Relaxed structures from a DFT study of an O vacancy near the interface of amorphous SiO2 on amorphous InGaZnO4

They can include metastable forms and reference structures, such as a clean host or a free molecule. Learned potentials proposed many of the starting structures, and made any amorphous part.

A reaction's end (Ga20H2In20O149Si35Zn20, charge +2), relaxed in HSE06:
246
Lattice="11 0 0 0 11 0 0 0 26.3236" pbc="T T T"
Si 9.262 9.879 0.027
O 4.491 2.912 0.055
O 7.566 9.551 0.216
O 9.504 0.394 0.266
O 6.876 1.667 0.31
In 4.657 5.148 0.306
O 1.615 7.558 0.509
Zn 8.934 2.088 0.645
Zn 0.347 5.902 0.622
Ga 6.404 10.963 0.761
O 9.331 6.072 0.943
O 2.202 10.531 0.922
O 2.245 2.792 1.061
O 10.146 9.034 1.123
H 6.512 7.159 1.426
Ga 1.047 8.895 1.879
H 6.534 6.732 2.048
In 9.023 7.604 2.127
O 8.904 3.179 2.214
In 1.939 1.141 2.311
O 0.74 4.864 2.27
O 4.295 5.243 2.353
O 6.077 10.703 2.502
Zn 2.552 4.157 2.667
Ga 10.501 3.629 2.934
O 2.663 8.514 2.892
Zn 4.613 9.431 2.917
O 5.927 2.79 3.126
O 10.887 7.577 3.179
O 0.74 10.336 3.163
O 0.327 2.04 3.307
O 3.489 10.985 3.4
Zn 7.78 2.438 3.563
Zn 3.567 6.953 3.648
O 3.032 2.571 3.671
Ga 5.518 4.5 3.661
O 8.131 8.548 3.689
O 6.968 5.601 3.931
Zn 7.349 10.29 3.985
In 5.004 1.228 4.093
Zn 0.564 5.954 4.1
O 5.064 8.055 4.231
Ga 2.198 9.92 4.241
O 8.52 0.794 4.364
O 2.44 5.664 4.482
O 10.2 4.5 4.583
In 10.628 0.643 4.7
Zn 6.771 7.358 4.92
In 9.883 8.265 4.934
O 5.939 10.731 5.235
Ga 2.572 2.187 5.401
O 4.767 4.563 5.371
O 1.749 0.548 5.472
In 8.257 4.925 5.503
O 7.252 3.083 5.558
O 2.669 8.991 5.724
O 10.699 9.854 5.813
O 8.578 6.949 5.857
O 4.316 1.919 6.006
O 0.23 6.959 6.036
Zn 4.903 9.217 6.037
Ga 3.133 5.013 6.137
O 10.167 1.854 6.377
O 1.86 3.591 6.385
Zn 10.847 3.671 6.386
In 8.029 1.328 6.5
Ga 5.578 3.485 6.727
Ga 1.791 7.675 6.656
O 6.21 7.929 6.951
O 9.448 4.786 7.309
O 2.945 6.418 7.267
O 8.2 10.442 7.301
In 1.994 10.536 7.353
Ga 10.004 6.601 7.505
O 6.653 4.884 7.564
O 4.18 10.137 7.648
Ga 4.529 0.941 7.746
O 6.165 1.796 7.659
Zn 10.049 9.867 7.69
O 4.041 3.97 7.907
Ga 7.517 8.842 7.885
O 2.748 1.344 8.137
O 9.23 8.122 8.219
O 1.531 8.652 8.226
Ga 2.41 3.11 8.445
Zn 5.701 6.587 8.379
O 0.321 0.011 8.542
Zn 10.409 1.706 8.473
O 8.519 2.241 8.485
Ga 7.941 4.027 8.645
O 0.391 6.166 8.741
O 0.57 3.295 8.797
In 2.286 6.964 9.412
O 4.327 7.62 9.438
Ga 6.752 1.504 9.475
O 6.855 9.163 9.584
O 4.989 0.71 9.717
Ga 10.767 4.72 9.675
In 4.743 9.59 9.801
O 6.613 3.334 9.927
Zn 4.814 4.091 9.858
O 8.936 4.948 9.911
Zn 0.884 9.68 10.102
O 3.115 3.034 10.243
O 6.276 6.13 10.395
O 3.455 5.567 10.558
O 2.825 10.137 10.754
O 7.645 0.733 10.853
O 10.258 10.382 10.899
In 3.102 1.141 11.018
In 8.312 9.704 10.969
O 1.367 7.998 11.084
Ga 7.914 5.852 11.223
O 0.509 5.013 11.331
Ga 4.764 6.718 11.308
O 9.756 2.534 11.447
Zn 2.326 4.273 11.513
O 8.953 7.291 11.683
Ga 10.554 0.924 11.912
In 7.744 2.633 11.883
O 1.256 1.617 12
O 4.757 8.505 11.985
O 5.699 2.497 12.314
In 0.12 6.93 12.377
Zn 10.557 3.87 12.635
O 7.584 4.637 12.563
In 2.683 8.925 12.729
O 7.575 9.497 12.879
O 4.551 5.71 13.033
O 3.583 1.139 13.064
O 2.441 4.171 13.436
O 2.187 6.87 13.356
O 9.903 0.061 13.467
Si 5.102 1.536 13.509
Ga 5.746 9.194 13.501
O 5.91 0.133 13.632
Zn 8.502 7.892 13.56
O 10.272 5.52 13.697
O 10.396 8.404 13.716
O 1.355 10.155 13.722
Zn 7.881 0.182 13.941
In 5.938 4.222 13.87
Si 3.102 5.624 13.859
In 1.898 2.067 14.021
O 8.216 2.11 14.033
O 10.847 2.7 14.144
Si 10.838 9.893 14.163
O 6.595 7.711 14.334
O 4.055 9.216 14.449
O 5.114 2.535 14.744
Si 9.464 2.575 14.988
Si 9.75 5.481 15.227
O 3.398 5.636 15.44
O 8.623 6.663 15.379
O 9.089 4.048 15.549
O 6.353 5.274 15.503
Si 6.969 6.714 15.571
O 10.424 10.051 15.739
O 2.037 1.982 15.997
Si 4.025 9.662 16.026
O 9.732 1.582 16.228
O 10.968 5.739 16.236
O 5.386 10.512 16.219
O 7.912 10.799 16.299
O 2.746 10.511 16.48
Si 9.516 0.038 16.631
Si 3.565 5.058 16.944
O 4.378 3.692 16.956
O 6.596 7.396 16.975
O 4.147 8.393 16.997
Si 6.524 0.148 17.138
Si 2.438 0.971 17.153
O 6.286 1.731 17.321
O 2.08 4.833 17.564
Si 0.599 5.463 17.682
Si 5.192 7.45 17.78
Si 4.951 2.504 17.854
O 4.406 6.058 17.901
O 3.766 1.412 17.995
O 9.831 10.81 18.183
O 1.252 0.836 18.252
O 0.714 6.906 18.398
O 10.635 4.509 18.573
O 6.579 10.452 18.59
Si 10.895 0.65 19.083
O 5.669 8.029 19.216
O 5.397 3.157 19.277
O 10.144 2.046 19.428
O 2.732 8.158 19.606
Si 5.962 9.53 19.747
Si 1.383 7.284 19.796
Si 10.438 3.561 19.858
O 4.507 10.034 20.283
O 0.188 10.857 20.451
Si 4.847 3.87 20.59
O 1.775 5.94 20.609
O 0.363 8.204 20.645
O 3.259 3.679 20.69
O 5.087 5.473 20.706
O 0.765 3.511 20.761
Si 3.452 8.946 20.829
O 9.29 4.157 20.872
O 6.942 9.52 21.024
Si 1.959 4.457 21.196
Si 0.694 9.629 21.348
O 2.287 9.706 21.652
O 4.185 7.82 21.753
O 5.548 3.22 21.881
Si 5.042 6.479 21.954
O 6.3 0.734 22.268
O 6.578 6.821 22.294
Si 9.077 3.885 22.446
Si 6.888 10.246 22.469
Si 6.472 2.248 22.732
O 8.008 2.716 22.656
O 2.036 4.637 22.817
O 10.93 9.635 22.761
O 8.963 7.807 22.885
O 8.421 10.394 22.979
O 10.447 3.529 23.2
O 8.474 5.221 23.282
O 4.414 5.723 23.282
Si 7.83 6.744 23.259
Si 9.504 9.272 23.361
O 6.028 9.438 23.554
Si 2.939 5.392 23.882
O 5.998 2.385 24.272
O 2.317 6.786 24.417
Si 10.888 3.662 24.76
O 7.353 6.885 24.841
O 1.224 2.804 25.048
O 9.659 9.204 24.957
O 2.868 9.276 25.119
O 3.126 4.439 25.237
O 10.953 5.222 25.203
In 5.967 8.507 25.286
O 3.091 1.115 25.364
O 9.472 3.265 25.553
Si 2.725 7.748 25.638
In 8.537 5.157 25.651
Si 2.714 2.697 25.826
Si 6.002 2.763 25.81
Si 3.224 10.625 25.982
O 6.561 4.311 26.087
O 4.314 7.252 26.074
O 4.85 10.261 26.298
